Relaxed structures: amorphous SiO2/HfO2 with an oxide layer of 75% Ga and 25% Mg

Each slab has the added oxide between SiO2 below and HfO2 above. Learned potentials melted, quenched and relaxed it. DFT then relaxed only its middle, for up to 12 steps.

A slab (Ga6Hf24Mg2O107Si24), relaxed in r2SCAN:
163
Lattice="10.5 0 0 0 10.5 0 0 0 29" pbc="T T F"
O 5.676 0.878 5.453
O 5.989 3.707 5.585
O 4.788 8.552 5.669
O 7.83 5.786 5.86
O 5.156 6.067 6.215
Si 5.959 2.256 6.335
O -0.001 6.681 6.308
O 2.629 6.923 6.347
Si 5.198 10.013 6.272
Si 6.423 5.077 6.361
Si 4.192 7.309 6.575
O 2.158 2.069 6.729
O 1.403 4.589 6.724
Si 8.938 6.659 6.715
O 8.448 8.192 6.708
O 8.978 0.225 6.943
O 3.774 10.405 6.941
O 7.445 2.252 6.958
Si 1.363 6.176 7.048
O 10.113 2.678 7.251
O 6.44 9.789 7.293
O 4.737 2.256 7.435
Si 1.163 3.161 7.411
Si 3.377 1.341 7.525
Si 8.029 9.513 7.501
Si 8.837 1.728 7.555
O 6.666 4.734 7.955
O 8.926 6.031 8.226
O 4.245 7.67 8.172
O 1.363 6.406 8.675
O 6.693 7.176 8.796
Si 7.486 5.762 8.909
O 2.813 1.052 9.022
O 1.645 3.34 8.966
O 8.263 9.516 9.111
O 8.643 1.626 9.163
Si 5.213 7.354 9.413
Si 7.862 0.44 9.955
Si 2.431 2.314 9.966
O 6.274 0.951 10.095
Si 1.15 6.353 10.28
O 5.331 8.726 10.264
O 7.556 5.235 10.421
O 3.959 2.631 10.527
O 4.824 6.219 10.569
O 10.396 7.27 10.709
O 2.453 7.07 10.936
O 1.095 4.893 11.006
Si 5.101 1.525 11.12
O 1.318 2.23 11.114
O 9.356 3.589 11.314
O 8.444 0.329 11.436
O 4.338 0.184 11.679
Si 0.443 3.52 11.651
Si 8.328 4.756 11.829
Si 3.763 6.774 11.77
Si 5.157 9.28 11.771
Mg 5.41 4.353 11.964
O 5.654 2.421 12.301
Si 9.929 7.354 12.287
O 9.182 5.944 12.507
O 4.29 8.107 12.508
O 8.881 8.534 12.55
O 6.505 9.534 12.598
Si 8.097 9.927 12.744
O 7.154 4.35 12.812
O 3.838 5.499 12.778
O 0.579 3.332 13.21
O 0.725 7.616 13.21
O 2.1 10.312 13.775
O 8.532 0.243 14.045
Mg 6.326 2.652 14.161
Ga 0.97 9.041 14.277
Si 3.653 5.233 14.478
Ga 3.633 0.044 14.579
Si 0.855 3.798 14.726
O 2.413 4.267 14.678
O 4.998 4.32 14.688
O 5.19 0.944 14.76
O 10.399 5.044 15.036
O 3.646 6.597 15.274
O 10.457 9.098 15.73
O 4.137 9.228 15.737
O 0.613 2.594 15.75
O 7.39 3.412 15.75
O 7.541 6.117 15.757
Ga 8.906 10.147 15.798
O 7.309 9.178 15.87
Ga 6.15 4.883 16.022
Ga 8.95 4.934 16.047
Ga 5.744 10.124 16.142
O 8.814 0.968 17.125
Hf 3.748 7.545 17.133
O 5.526 6.272 17.172
Hf 7.425 7.551 17.325
O 5.674 1.068 17.433
O 9.402 6.351 17.388
O 1.967 6.473 17.4
O 2.387 1.258 17.546
O 5.641 3.735 17.63
O 9.232 3.729 17.581
O 2.19 8.932 17.636
O 2.33 3.762 17.733
O 5.639 8.76 17.719
Hf 0.67 2.546 17.757
Hf 7.456 2.494 17.816
O 9.062 8.823 17.787
Hf 0.428 7.807 17.911
Hf 3.958 2.46 18.091
O 0.315 1.032 19.026
O 7.39 6.342 19.02
O 3.91 6.408 19.049
Hf 9.216 5.184 19.145
Hf 2.167 5.285 19.097
Hf 5.61 5.269 19.119
Hf 2.241 10.344 19.095
Hf 9.066 10.367 19.117
Hf 5.672 10.228 19.202
O 7.443 1.135 19.298
O 0.41 6.407 19.427
O 4.012 1.137 19.493
O 0.431 3.845 19.503
O 7.471 3.828 19.5
O 3.993 3.876 19.615
O 0.453 9.09 19.561
O 3.914 9.164 19.638
O 7.386 9.132 19.66
O 2.181 5.019 21.247
O 5.679 5.022 21.247
O 9.172 5.023 21.248
O 2.18 10.269 21.248
O 5.68 10.273 21.248
O 9.173 10.274 21.249
O 2.185 2.493 21.439
O 5.685 2.496 21.445
O 9.184 2.497 21.445
O 2.186 7.744 21.44
O 5.686 7.746 21.445
O 9.184 7.748 21.445
Hf 0.435 3.61 21.731
Hf 3.935 3.611 21.732
Hf 7.433 3.613 21.734
Hf 0.435 8.86 21.732
Hf 3.936 8.86 21.733
Hf 7.434 8.863 21.736
Hf 2.185 1.024 22.831
Hf 5.685 1.025 22.834
Hf 9.184 1.027 22.834
Hf 2.185 6.273 22.83
Hf 5.685 6.273 22.833
Hf 9.184 6.276 22.833
O 0.432 4.981 23.199
O 3.934 4.979 23.203
O 7.43 4.983 23.206
O 0.432 10.231 23.201
O 3.935 10.23 23.204
O 7.43 10.234 23.209
O 0.437 2.172 23.258
O 3.933 2.172 23.259
O 7.436 2.175 23.26
O 0.437 7.421 23.257
O 3.934 7.421 23.259
O 7.436 7.425 23.261

A slab (Ga6Hf24Mg2O107Si24), relaxed in r2SCAN:
163
Lattice="10.5 0 0 0 10.5 0 0 0 28" pbc="T T F"
O 1.223 1.496 5.191
O 0.797 4.043 5.184
O 8.543 4.627 5.16
O 10.306 6.548 5.182
O 5.775 4.204 5.42
O 3.434 2.932 5.475
O 0.224 9.252 5.519
Si 10.056 5 5.664
Si 1.808 2.898 5.8
Si 1.114 0.074 5.972
Si 7.151 4.893 5.984
O 6.842 6.506 6.016
O 2.092 7.518 6.012
O 2.669 10.062 6.025
Si 0.482 7.724 6.064
O 4.549 8.046 6.322
Si 4.738 3.371 6.378
Si 3.081 8.616 6.66
Si 5.918 7.465 6.953
O 5.706 2.26 7.148
O 0.391 0.531 7.34
O 10.038 4.964 7.295
O 1.788 3.089 7.437
O 7.397 4.171 7.43
O 6.677 8.809 7.434
O 8.363 1.619 7.525
O 4.088 4.281 7.574
O 0.072 7.45 7.639
Si 7.131 2.637 7.915
Si 9.507 0.617 8.148
O 5.611 6.534 8.245
O 2.691 8.867 8.225
Si 2.647 4.184 8.309
O 1.87 5.605 8.299
Si 0.286 5.98 8.32
O 8.942 9.605 8.252
Si 7.537 9.067 8.78
O 7.278 2.559 9.523
O 9.691 1.211 9.632
Si 6.469 6.407 9.649
O 7.452 7.713 9.678
O 6.827 10.168 9.73
O 7.583 5.263 9.844
O 10.181 6.097 9.818
Si 2.871 8.953 9.846
O 2.952 3.97 9.865
O 4.309 9.589 10.197
Si 8.696 2.306 10.297
O 9.552 3.682 10.319
O 2.754 7.441 10.409
O 1.643 9.794 10.539
Si 9.014 5.168 10.56
Hf 3.253 5.622 10.908
O 5.399 6.088 10.852
Si 5.667 10.175 10.892
O 5.489 1.208 11.286
O 8.417 1.907 11.806
O 5.742 3.8 11.885
O 1.585 5.508 12.027
O 9.079 5.751 12.048
Mg 0.223 6.873 11.975
Si 0.97 9.923 12.019
O 10.205 8.806 12.149
O 6.087 9.24 12.136
O 0.263 0.847 12.365
Si 5.493 2.296 12.489
Si 5.656 5.338 12.626
O 3.977 5.189 12.78
Si 9.27 1.195 12.974
O 4.045 2.187 13.194
O 5.61 6.921 13.209
O 1.975 9.462 13.171
O 8.556 10.299 13.338
Si 6.217 8.377 13.515
O 6.598 1.951 13.631
Ga 2.326 4.959 13.609
O 7 4.972 13.597
O 7.872 7.927 13.707
Si 9.297 8.842 13.659
Ga 8.561 5.984 13.935
O 10.117 7.151 13.938
O 9.434 2.252 14.221
O 2.02 3.558 14.701
O 5.688 9.14 14.81
Hf 7.346 3.293 14.892
Ga 1.603 9.917 14.935
O 1.917 1.161 15.002
O 2.098 6.063 14.976
Hf 3.696 2.305 15.125
O 10.053 9.342 15.059
O 5.312 3.667 15.286
O 8.923 4.752 15.281
Ga 0.497 2.336 15.353
Ga 0.821 7.324 15.36
O 1.949 8.574 16.015
O 4.303 0.849 16.394
O 7.302 0.721 16.611
O 10.329 1.068 16.595
Hf 5.796 9.917 16.729
Hf 2.042 4.916 16.766
O 0.319 6.245 16.78
O 0.691 3.403 16.903
O 7.305 3.384 16.852
O 3.884 5.869 16.885
O 7.05 5.851 16.896
O 3.402 3.3 17.035
O 7.491 8.678 16.959
Hf 8.981 10.124 16.976
Hf 5.43 4.494 17.24
Ga 8.721 4.757 17.296
O 5.259 8.342 17.964
O 9.729 8.748 18.15
Hf 7.127 7.213 18.305
Hf 3.944 1.711 18.357
Hf 0.088 2.027 18.4
Hf 3.72 7.192 18.428
Mg 7.325 2.102 18.477
O 9.142 3.404 18.526
Hf 0.437 7.336 18.503
O 5.441 3.087 18.61
O 5.445 0.41 18.742
O 2.01 5.648 18.74
O 8.942 6.103 18.727
O 2.139 8.304 18.662
O 9.021 0.697 18.783
O 2.006 1.178 18.752
O 5.507 5.915 18.896
O 0.256 1.772 20.488
O 3.762 1.769 20.483
O 7.267 1.769 20.483
O 0.265 7.025 20.497
O 3.771 7.024 20.489
O 7.266 7.022 20.492
O 0.263 4.498 20.686
O 3.766 4.496 20.674
O 7.265 4.494 20.683
O 0.261 9.744 20.689
O 3.762 9.744 20.682
O 7.265 9.741 20.685
Hf 2.012 0.361 20.972
Hf 5.514 0.358 20.966
Hf 9.011 0.361 20.973
Hf 2.016 5.614 20.973
Hf 5.516 5.613 20.971
Hf 9.013 5.614 20.979
Hf 0.262 3.026 22.073
Hf 3.764 3.026 22.065
Hf 7.263 3.022 22.07
Hf 0.263 8.277 22.083
Hf 3.764 8.275 22.076
Hf 7.263 8.274 22.079
O 2.011 1.734 22.44
O 5.514 1.73 22.435
O 9.009 1.731 22.446
O 2.022 6.983 22.447
O 5.515 6.98 22.449
O 2.017 4.174 22.495
O 5.511 4.172 22.496
O 9.011 4.173 22.503
O 9.012 6.982 22.454
O 2.013 9.426 22.503
O 5.513 9.424 22.499
O 9.011 9.425 22.507

A slab (Ga6Hf24Mg2O107Si24), relaxed in r2SCAN:
163
Lattice="10.5 0 0 0 10.5 0 0 0 28" pbc="T T F"
O 4.267 8.167 5.009
O 4.216 2.88 5.138
O 5.078 5.465 5.063
O 3.462 0.288 5.252
O 9.48 2.924 5.449
O 1.594 2.156 5.532
O 6.843 3.628 5.502
O 1.657 8.867 5.648
Si 5.203 6.975 5.688
Si 3.172 1.799 5.809
Si 5.261 3.991 5.763
O 6.788 7.422 5.791
Si 3.259 9.254 5.76
O 10.28 0.239 5.885
O 8.656 5.58 5.972
O 9.494 8.159 6.021
Si 0.085 1.847 6.081
Si 8.335 3.964 6.076
Si 0.212 9.227 6.372
Si 8.275 7.118 6.453
O 4.516 6.729 7.128
O 3.715 9.208 7.33
O 3.427 1.845 7.42
O 4.916 3.97 7.375
O 0.013 2.103 7.682
O 8.313 3.641 7.657
O 0.502 9.185 7.99
O 8.092 7.309 8.073
Si 3.869 7.798 8.128
Si 4.4 2.756 8.348
Si 9.313 2.744 8.55
O 2.362 7.375 8.556
O 5.733 1.923 8.743
O 8.367 1.438 8.831
O 10.22 6.797 9.439
Si 8.734 7.399 9.505
O 4.591 7.683 9.575
Si 7.066 1.866 9.714
O 3.758 3.232 9.727
Ga 0.218 9.833 9.661
Si 1.297 7.218 9.775
O 9.705 3.53 9.902
O 8.833 9.025 10.049
O 7.56 6.668 10.296
O 7.341 3.25 10.489
O 1.199 8.608 10.541
O 6.297 9.091 10.534
O 0.224 0.752 10.796
O 1.754 6.04 10.783
O 7.25 0.776 10.934
O 5.368 4.903 10.957
Si 5.098 8.165 11.025
Si 7.643 9.725 11.05
Si 4.228 3.785 11.177
Si 8.897 3.837 11.354
Si 6.664 5.841 11.359
O 2.786 4.021 11.847
O 4.019 8.971 11.871
O 10.428 4.364 12.018
Si 1.438 4.987 11.959
O 7.904 5.048 12.023
O 5.769 7.049 12.04
Si 0.762 0.706 12.319
O 4.859 2.674 12.27
O 8.032 9.306 12.55
O 8.497 2.728 12.567
O 1.714 9.968 12.601
O 1.446 2.027 12.949
Ga 6.609 2.903 13.056
Si 3.155 9.522 13.134
O 9.933 0.371 13.32
Ga 3.29 2.063 13.473
O 1.667 5.512 13.47
O 3.879 0.357 13.721
Si 9.167 9.371 13.725
O 10.163 8.194 13.821
Ga 8.961 1.803 14.09
O 6.316 4.319 14.128
O 2.93 8.293 14.17
O 7.113 1.498 14.256
Mg 1.172 7.226 14.428
O 3.041 3.166 14.863
Hf 1.167 3.941 14.893
Mg 4.51 7.674 15.068
O 8.464 9.835 15.113
O 10.003 2.721 15.208
Ga 6.77 0.074 15.398
Si 6.534 5.056 15.543
O 0.424 5.724 15.553
O 5.528 9.231 15.586
O 7.921 5.813 15.813
O 5.26 6.083 15.77
O 6.321 3.938 16.779
O 5.941 0.942 16.897
O 1.212 3.624 16.862
O 0.626 8.075 16.879
Hf 9.644 6.234 16.95
O 0.631 0.735 17.088
O 3.623 7.83 17.076
O 3.419 0.931 17.169
O 8.588 0.88 17.172
O 8.551 8.003 17.204
Hf 4.525 9.749 17.342
Hf 9.987 2.481 17.425
Hf 4.625 2.654 17.439
O 3.668 4.44 17.363
O 9.086 4.303 17.483
Hf 9.886 9.622 17.476
Ga 4.465 6.115 17.562
O 0.798 6.014 18.424
O 6.082 6.172 18.459
Hf 1.905 7.807 18.525
Hf 7.226 0.892 18.646
Hf 1.987 4.335 18.616
Hf 7.39 4.342 18.593
O 6.057 9.478 18.577
Hf 1.939 0.841 18.656
Hf 7.293 7.806 18.719
O 6.013 2.619 18.877
O 0.767 2.555 19.011
O 0.768 9.533 18.962
O 3.289 9.59 19.031
O 8.526 2.53 19.101
O 3.324 2.571 19.079
O 8.518 6.137 19.103
O 3.255 6.181 19.114
O 8.553 9.658 19.131
O 2.14 0.849 20.759
O 7.39 0.846 20.76
O 2.14 4.347 20.761
O 7.388 4.349 20.761
O 2.14 7.848 20.758
O 7.391 7.844 20.759
O 4.668 0.849 20.96
O 9.92 0.845 20.959
O 9.918 4.343 20.96
O 4.668 4.351 20.959
O 4.669 7.849 20.957
O 9.919 7.846 20.957
Hf 3.558 2.599 21.244
Hf 8.807 2.594 21.245
Hf 3.557 6.1 21.244
Hf 8.808 6.095 21.244
Hf 3.558 9.598 21.244
Hf 8.809 9.597 21.244
Hf 0.896 0.844 22.347
Hf 6.143 0.847 22.346
Hf 0.894 4.343 22.347
Hf 6.143 4.348 22.348
Hf 0.893 7.844 22.345
Hf 6.146 7.847 22.346
O 2.192 2.596 22.717
O 7.438 2.596 22.716
O 2.192 6.098 22.718
O 7.442 6.099 22.718
O 2.192 9.596 22.717
O 7.44 9.599 22.716
O 4.998 2.6 22.772
O 10.25 2.594 22.772
O 5 6.101 22.771
O 10.251 6.095 22.769
O 5 9.597 22.771
O 10.25 9.595 22.771

A slab (Ga6Hf24Mg2O107Si24), relaxed in r2SCAN:
163
Lattice="10.5 0 0 0 10.5 0 0 0 29" pbc="T T F"
O 6.141 0.869 5.498
O 4.824 8.987 5.619
O 6.362 3.542 5.725
O 5.346 5.989 5.677
O 8.602 1.873 5.785
O 3.577 0.885 6.119
Si 7.016 2.098 6.125
Si 4.957 0.007 6.227
O 10.083 3.88 6.248
O 0.947 1.643 6.259
O 9.335 6.486 6.309
Si 5.143 7.518 6.287
O 1.465 5.712 6.353
Si 9.977 2.309 6.594
Si 5.979 4.816 6.655
Si 10.425 5.354 6.805
O 6.708 7.78 6.767
Si 2.174 0.802 6.939
O 1.809 9.721 6.911
O 3.753 7.246 7.15
Si 7.979 6.825 7.185
O 7.331 5.355 7.374
Si 2.366 6.455 7.504
O 6.782 2.084 7.738
O 5.356 10.391 7.824
O 5.014 4.557 7.935
O 1.222 7.476 8.049
O 9.706 1.882 8.141
Si 1.21 9.049 8.259
O 10.347 5.186 8.42
O 2.41 1.189 8.536
O 8.545 7.534 8.505
O 10.334 9.829 8.534
Si 6.513 0.741 8.595
O 2.702 5.34 8.631
O 7.905 10.429 8.614
Si 9.359 0.531 8.975
Si 4.13 4.897 9.252
O 2.149 9.325 9.553
Si 2.6 0.334 9.943
Si 0.186 4.698 9.931
Si 8.071 7.787 9.985
O 6.215 1.146 10.121
O 0.816 3.226 10.133
O 4.008 3.592 10.152
O 4.475 6.173 10.256
O 6.741 8.623 10.373
O 9.6 1.085 10.48
O 7.658 6.343 10.563
O 4.006 0.127 10.677
O 0.992 5.884 10.696
O 9.308 8.513 10.728
O 9.362 4.438 10.915
O 1.647 0.982 11.07
Si 0.368 1.948 11.063
O 6.762 3.874 11.075
Si 7.862 4.952 11.281
Si 5.302 0.751 11.412
Ga 5.039 3.589 11.65
Si 4.246 6.369 11.864
Si 6.401 8.609 11.966
Si 1.181 6.313 12.248
O 5.27 7.543 12.316
Si 9.468 8.586 12.335
O 6.048 10.117 12.329
O 5.016 1.966 12.403
O 2.727 6.929 12.392
O 10.473 2.365 12.594
O 4.562 5.029 12.662
O 10.482 7.353 12.674
O 7.821 8.109 12.801
O 8.151 5.234 12.904
O 9.775 9.93 13.024
O 0.917 5.041 13.194
Hf 9.729 4.075 13.501
Mg 9.703 1.024 13.96
O 8.662 2.616 14.41
Hf 8.05 6.679 14.477
Ga 3.033 7.885 14.544
O 1.601 8.937 14.495
O 4.452 8.949 14.563
O 3.092 3.656 15.272
O 9.288 5.188 15.252
O 2.696 6.317 15.327
O 6.307 6.814 15.262
O 9.22 7.949 15.252
O 5.871 1.495 15.617
Ga 7.367 2.578 15.642
O 9.867 0.371 15.783
Ga 4.692 2.982 15.766
Ga 5.639 8.528 15.795
Hf 0.269 9.104 15.829
O 6.29 4.105 15.923
Si 2.69 4.967 16.18
O 6.849 9.458 16.788
O 1.221 4.77 16.946
Hf 9.841 5.878 17.132
O 0.53 7.453 17.128
O 4.743 7.518 17.133
O 4.005 4.944 17.248
Hf 5.936 5.849 17.247
O 7.978 1.925 17.307
O 0.822 1.994 17.428
O 4.237 2.192 17.417
O 7.901 6.63 17.362
O 1.329 9.838 17.533
Ga 9.761 0.94 17.599
Hf 5.85 0.622 17.697
Mg 2.532 0.911 17.696
O 4.104 10.152 17.826
O 9.35 9.71 18.374
O 9.495 4.402 18.463
O 6.185 4.408 18.69
Hf 7.787 8.403 18.699
Hf 0.898 3.376 18.838
Hf 7.833 3.19 18.941
Hf 0.746 8.473 18.859
Hf 4.46 8.478 18.878
Hf 4.132 3.532 18.951
O 6.066 7.106 19.248
O 6.241 9.687 19.176
O 6.165 1.905 19.308
O 2.484 4.499 19.274
O 9.591 7.242 19.298
O 2.59 7.703 19.282
O 2.598 1.976 19.379
O 9.555 1.964 19.361
O 0.839 3.132 20.98
O 4.333 3.135 20.979
O 7.841 3.132 20.977
O 0.838 8.381 20.976
O 4.333 8.384 20.975
O 7.841 8.382 20.973
O 0.842 0.605 21.17
O 4.341 0.609 21.169
O 7.842 0.607 21.171
O 0.844 5.854 21.171
O 4.341 5.858 21.17
O 7.843 5.856 21.165
Hf 2.591 1.726 21.463
Hf 6.092 1.724 21.462
Hf 9.593 1.723 21.463
Hf 2.591 6.975 21.462
Hf 6.093 6.974 21.457
Hf 9.593 6.973 21.458
Hf 0.842 4.388 22.564
Hf 4.341 4.391 22.562
Hf 7.843 4.39 22.558
Hf 0.841 9.637 22.56
Hf 4.34 9.64 22.56
Hf 7.842 9.636 22.558
O 2.59 3.099 22.935
O 6.09 3.099 22.93
O 9.592 3.096 22.933
O 2.589 8.348 22.931
O 6.091 8.348 22.925
O 9.591 8.345 22.928
O 2.592 0.29 22.989
O 6.091 0.288 22.988
O 9.592 0.286 22.99
O 2.594 5.541 22.991
O 6.094 5.54 22.985
O 9.591 5.539 22.987

A slab (Ga6Hf24Mg2O107Si24), relaxed in r2SCAN:
163
Lattice="10.5 0 0 0 10.5 0 0 0 29" pbc="T T F"
O 1.266 4.502 5.476
O 0.423 7.21 5.585
O 9.204 5.132 5.653
O 2.024 1.841 5.801
O 6.231 4.824 5.841
O 7.524 7.031 5.91
O 1.295 9.807 5.869
Si 0.225 5.643 6.041
O 9.134 9.117 6.024
O 6.347 9.361 5.991
O 3.734 3.728 6.185
Si 7.704 5.474 6.247
Si 2.143 3.384 6.305
Si 0.193 8.676 6.309
O 3.873 10.435 6.393
Si 2.305 0.413 6.535
Si 7.675 8.526 6.471
Si 4.957 4.532 6.869
Si 5.14 9.681 7.066
O 4.251 5.845 7.508
O 0.579 5.734 7.634
O 1.551 3.405 7.847
O 7.866 5.01 7.796
O 4.654 8.32 7.805
O 0.396 8.59 7.901
O 2.048 0.667 8.118
O 5.615 3.677 8.086
O 7.579 8.41 8.097
O 5.914 10.472 8.268
O 7.849 2.363 8.535
Si 7.139 3.821 8.615
Si 4.088 7.032 8.595
Si 1.022 4.642 8.759
O 2.556 7.418 8.945
Si 7.001 9.549 9.091
Si 1.189 8.236 9.249
O 8.261 10.47 9.463
Si 2.282 0.444 9.718
O 10.262 4.639 9.789
O 2.278 4.959 9.762
Si 7.795 1.455 9.9
O 4.964 6.723 9.924
O 3.863 0.412 10.029
O 0.16 7.315 10.109
O 1.571 9.543 10.096
O 7.196 4.215 10.17
O 6.086 9.307 10.403
O 6.298 1.405 10.572
O 1.583 1.543 10.694
Si 5.244 0.18 10.84
Si 10.233 5.938 10.831
O 8.846 1.857 11.034
Si 2.342 5.059 11.399
O 8.745 5.999 11.429
Si 7.542 4.905 11.581
Si 4.985 6.575 11.555
O 0.909 5.634 11.922
O 3.533 5.972 11.927
O 2.599 3.58 11.976
Si 1.615 2.313 12.115
O 6.187 5.612 12.05
O 5.126 7.912 12.395
O 4.86 10.481 12.395
Si 9.027 2.475 12.492
O 0.121 2.884 12.532
O 8.068 3.771 12.625
Si 5.568 9.238 13.214
O 7.119 9.566 13.32
O 2.054 1.538 13.466
O 8.982 1.51 13.798
Ga 8.294 10.349 14.491
Mg 0.272 2.124 14.614
O 4.953 8.988 14.7
O 9.623 9.149 14.713
Ga 3.06 2.5 14.777
O 4.539 3.46 14.753
O 1.545 3.59 15.097
O 2.183 9.087 15.271
Ga 3.623 8.024 15.563
Ga 1.648 5.281 15.743
Ga 9.344 7.723 15.715
O 3.229 6.247 15.769
O 3.258 1.007 15.925
O 0.148 6.325 15.945
O 7.28 0.262 15.979
O 0.595 0.8 15.997
O 7.465 7.422 15.954
Ga 5.628 3.775 16.1
O 7.207 4.558 16.122
Si 1.977 10.447 16.057
Mg 6.23 9.043 16.215
O 4.754 7.912 17.153
Hf 7.305 6.06 17.423
O 5.421 2.472 17.477
O 9.352 7.772 17.612
O 9.006 2.324 17.665
O 1.915 4.989 17.688
O 5.314 5.168 17.709
O 2.101 10.188 17.697
O 5.472 10.366 17.808
Hf 7.335 1.018 17.91
O 1.979 2.211 17.937
O 9.045 5.174 17.928
O 1.919 7.537 17.875
Hf 3.613 6.383 18.045
O 9.017 10.345 17.965
Hf 0.153 1.17 18.131
Hf 3.783 1.181 18.102
Hf 0.235 6.391 18.189
O 7.048 7.819 18.881
Hf 1.957 3.675 19.332
Hf 8.896 3.689 19.281
Hf 5.514 3.783 19.307
Hf 8.884 8.878 19.281
Hf 5.424 8.969 19.294
O 7.151 2.529 19.386
Hf 1.942 8.912 19.364
O 3.837 2.585 19.545
O 0.147 2.597 19.586
O 3.779 7.781 19.568
O 3.653 5.098 19.714
O 7.16 5.061 19.695
O 0.169 7.809 19.704
O 7.187 10.279 19.738
O 0.354 10.361 19.725
O 3.678 10.364 19.727
O 0.309 5.075 19.777
O 1.967 3.939 21.412
O 5.47 3.93 21.415
O 8.966 3.934 21.412
O 1.962 9.185 21.412
O 5.468 9.181 21.417
O 8.958 9.184 21.415
O 1.967 1.209 21.613
O 5.467 1.206 21.62
O 8.965 1.21 21.616
O 1.965 6.461 21.598
O 5.464 6.455 21.605
O 8.962 6.459 21.602
Hf 0.214 0.095 21.901
Hf 3.715 0.095 21.908
Hf 7.216 0.092 21.909
Hf 0.213 5.344 21.89
Hf 3.712 5.342 21.896
Hf 7.214 5.34 21.896
Hf 1.967 2.681 22.998
Hf 5.468 2.677 23.002
Hf 8.969 2.68 23
Hf 1.963 7.925 22.991
Hf 5.465 7.922 22.996
Hf 8.963 7.923 22.994
O 0.218 1.529 23.429
O 3.716 1.529 23.434
O 7.218 1.527 23.437
O 0.216 3.97 23.363
O 3.714 3.968 23.367
O 7.219 3.967 23.37
O 0.215 6.774 23.418
O 3.711 6.773 23.422
O 7.213 6.771 23.422
O 0.21 9.214 23.366
O 3.709 9.213 23.37
O 7.212 9.211 23.375

A slab (Ga6Hf24Mg2O107Si24), relaxed in r2SCAN:
163
Lattice="10.5 0 0 0 10.5 0 0 0 29" pbc="T T F"
O 4.432 2.27 5.449
O 1.666 3.479 5.566
O 6.175 0.134 5.734
O 9.395 3.806 5.793
O 7.003 2.709 5.867
O 8.606 9.774 6.118
Si 5.783 1.675 6.176
Si 3.135 2.977 6.182
O 7.207 5.324 6.409
O 6.801 7.912 6.391
O 0.163 8.031 6.441
Si 0.353 3.848 6.517
Si 7.929 3.869 6.52
Si 7.053 9.508 6.561
O 0.58 0.2 6.674
O 3.737 4.37 6.747
O 2.503 6.864 6.894
Si 10.016 9.482 6.857
O 0.433 5.36 7.134
O 2.725 1.775 7.187
Si 6.63 6.561 7.296
Si 0.928 6.899 7.347
Si 3.577 5.791 7.493
O 5.041 6.431 7.585
Si 1.262 1.297 7.677
O 0.365 2.667 7.664
O 5.627 1.62 7.811
O 8.175 3.65 8.106
O 6.676 9.743 8.133
O 9.646 9.429 8.426
O 7.392 6.573 8.741
Si 6.426 0.661 8.868
O 2.892 5.455 8.924
O 0.65 7.372 8.902
O 1.536 0.612 9.106
O 7.923 1.244 9.131
Si 8.16 2.836 9.492
Si 10.115 8.422 9.63
O 9.384 5.543 9.996
O 5.519 0.27 10.109
Si 8.126 6.503 10.146
O 6.87 3.512 10.286
O 9.59 2.921 10.354
O 8.732 7.979 10.383
Si 3.085 5.591 10.528
Ga 0.146 4.521 10.623
Si 1.94 0.78 10.677
O 0.507 8.776 10.923
O 4.59 5.034 10.964
O 2.823 7.143 11.017
O 3.159 1.725 11.12
O 1.864 4.677 11.058
O 2.67 9.835 11.122
Si 6.15 4.627 11.263
O 7.047 5.991 11.251
O 0.563 1.211 11.43
Ga 4.5 0.532 11.572
Si 1.96 8.415 11.584
Si 10.06 2.247 12.185
O 5.966 1.305 12.448
O 10.316 3.935 12.434
O 8.448 2.08 12.487
O 6.354 3.936 12.744
Si 6.908 2.438 13.045
O 4.448 9.856 13.121
O 9.791 6.345 13.197
O 1.746 8.261 13.157
O 0.118 1.909 13.75
Si 10.175 4.899 13.774
Mg 6.564 10.459 13.769
Ga 9.03 7.669 14.224
O 7.888 9.118 14.339
O 7.091 1.927 14.579
O 8.959 4.214 14.643
O 1.025 4.741 14.667
Si 4.027 9.932 14.689
Mg 8.957 2.201 14.801
Ga 1.331 8.59 14.873
O 3.174 0.769 15.005
O 3.532 5.064 15.212
O 7.711 6.787 15.157
Hf 1.265 1.345 15.329
O 5.529 9.897 15.34
O 0.489 10.122 15.253
O 5.201 7.054 15.438
O 10.419 7.546 15.532
O 3.129 8.727 15.524
Ga 7.876 5.125 15.8
O 6.17 4.537 15.925
Si 2.11 4.596 15.854
Si 4.93 5.545 15.882
Hf 6.674 8.354 15.992
O 10.166 2.261 16.289
O 2.342 3.061 16.362
O 1.653 5.527 17.149
O 8.859 5.657 17.318
Hf 3.42 7.712 17.415
O 8.239 8.446 17.397
O 4.428 5.833 17.455
O 1.57 0.834 17.604
Hf 10.008 7.468 17.564
O 1.428 8.298 17.586
O 5.212 8.538 17.561
O 8.111 0.711 17.671
O 4.974 0.76 17.671
Hf 3.349 1.973 17.973
Ga 6.544 1.845 18.094
Hf 9.681 2.012 18.121
O 5.191 3.147 18.259
O 7.942 3.156 18.293
O 2.903 3.595 19.111
O 10.345 3.663 19.075
Hf 8.518 4.87 19.134
O 10.095 8.84 19.123
O 3.244 8.86 19.106
Hf 1.412 9.896 19.055
Hf 4.766 4.835 19.185
Hf 1.443 4.95 19.15
Hf 5.053 9.845 19.191
Hf 8.268 9.773 19.161
O 6.646 5.599 19.522
O 10.197 6.2 19.474
O 3.157 0.842 19.64
O 10.184 0.775 19.617
O 3.114 6.137 19.615
O 6.68 8.788 19.645
O 6.624 0.864 19.698
O 1.407 4.906 21.278
O 4.907 4.909 21.276
O 8.416 4.908 21.278
O 1.409 10.156 21.277
O 4.91 10.16 21.277
O 8.416 10.156 21.278
O 1.408 2.185 21.473
O 4.905 2.187 21.47
O 8.406 2.185 21.475
O 1.405 7.434 21.477
O 4.904 7.436 21.474
O 8.402 7.434 21.476
Hf 3.156 1.073 21.761
Hf 6.654 1.075 21.762
Hf 10.157 1.071 21.761
Hf 3.154 6.324 21.763
Hf 6.653 6.323 21.764
Hf 10.154 6.322 21.764
Hf 1.408 3.658 22.862
Hf 4.905 3.659 22.861
Hf 8.409 3.658 22.862
Hf 1.406 8.909 22.863
Hf 4.905 8.909 22.862
Hf 8.406 8.908 22.863
O 3.155 4.954 23.235
O 6.657 4.952 23.233
O 10.158 4.953 23.237
O 3.155 10.204 23.233
O 6.657 10.203 23.232
O 10.157 10.202 23.235
O 3.158 2.512 23.287
O 6.654 2.513 23.286
O 10.157 2.512 23.285
O 3.156 7.764 23.288
O 6.651 7.762 23.29
O 10.153 7.762 23.287
